Relaxed structures: I4/mmm In(001) on Im-3m K(100)

5 cells of In(001) on 2 of K(100), with [2-10] along [01-1]; the film is strained by +1.4% and +1.4% in the plane and −2.8% along its normal. The learned potential PET-MAD placed the film on the substrate, for up to three pairs of terminations. DFT then relaxed up to 6 Å on each side of the interface, with the rest of the substrate held and the rest of the film rigid, and the same atoms of each slab alone.

The interface (In25K10), relaxed in r2SCAN+rVV10:
35
Lattice="5.304 5.304 0 -5.304 5.304 0 0 0 34.56" pbc="T T F"
K -5.303 5.303 6.616
K 0.001 5.303 6.616
K -2.651 7.951 9.266
K 2.653 7.951 9.266
K 0 0 11.914
K 0 5.304 11.914
K 2.631 7.959 14.208
K 2.645 2.668 15.438
K -0.018 0.026 16.47
K -0.027 5.308 16.469
In 2.632 7.973 17.807
In 0.45 2.639 18.744
In 2.601 4.854 18.729
In -2.641 5.792 18.738
In -0.489 8.005 18.723
In -1.031 4.171 20.941
In -4.193 4.312 20.927
In 4.14 6.306 20.944
In 0.963 6.447 20.93
In 2.633 2.673 21.306
In 0.515 1.613 23.532
In -2.668 2.674 23.532
In 1.576 4.795 23.532
In -1.607 5.856 23.532
In -0.546 9.038 23.532
In 2.635 2.666 25.827
In -0.547 3.727 25.827
In -3.73 4.788 25.827
In 3.696 5.849 25.827
In 0.513 6.91 25.827
In 0.513 1.608 28.143
In -2.669 2.669 28.143
In 1.574 4.79 28.143
In -1.608 5.851 28.143
In -0.547 9.034 28.143

The strained slab of I4/mmm In(001) alone (In25), relaxed in r2SCAN+rVV10:
25
Lattice="5.304 5.304 0 -5.304 5.304 0 0 0 22.4" pbc="T T F"
In 0.51 1.62 6.407
In -2.673 2.681 6.407
In 1.57 4.802 6.407
In -1.612 5.863 6.407
In -0.551 9.046 6.407
In 2.631 2.681 8.812
In -0.551 3.742 8.812
In -3.733 4.802 8.812
In 3.692 5.863 8.812
In 0.51 6.924 8.812
In 0.511 1.621 11.199
In -2.671 2.682 11.199
In 1.572 4.803 11.199
In -1.61 5.864 11.199
In -0.549 9.047 11.199
In 2.632 2.675 13.494
In -0.551 3.735 13.494
In -3.733 4.796 13.494
In 3.692 5.857 13.494
In 0.51 6.918 13.494
In 0.51 1.616 15.81
In -2.672 2.677 15.81
In 1.571 4.799 15.81
In -1.612 5.86 15.81
In -0.551 9.042 15.81
